Relaxed surfaces of AlSiS3 (R-3)

Miller indices refer to the conventional cell with roughly a = 5.8 Å, c = 19.4 Å. A slab's termination, or an adsorbate's site, needn't be the most stable one. Unless it was free, the lattice is the bulk crystal's, which may come from another functional.

A (0001) slab (4 Al, 12 S and 4 Si atoms), relaxed in r2SCAN+rVV10:
20
Lattice="5.9437 0 0 -2.9718 5.1474 0 0 0 23.2908" pbc="T T F"
S 2.092 0.002 6.949
S 4.896 1.81 6.949
S 1.928 3.335 6.949
Si 0 0 7.397
Al 2.972 1.716 8.483
Al 0 3.432 8.475
Si 0 0 9.604
S 1.046 1.82 10.019
S -1.918 3.331 10.019
S 0.872 5.143 10.019
S 1.918 0.1 13.272
S 4.897 1.611 13.272
S 2.1 3.436 13.272
Si 0 3.432 13.687
Al 0 0 14.815
Al 2.972 1.716 14.807
Si 0 3.432 15.894
S 4.016 0.097 16.342
S 1.048 1.621 16.342
S 3.852 3.429 16.342
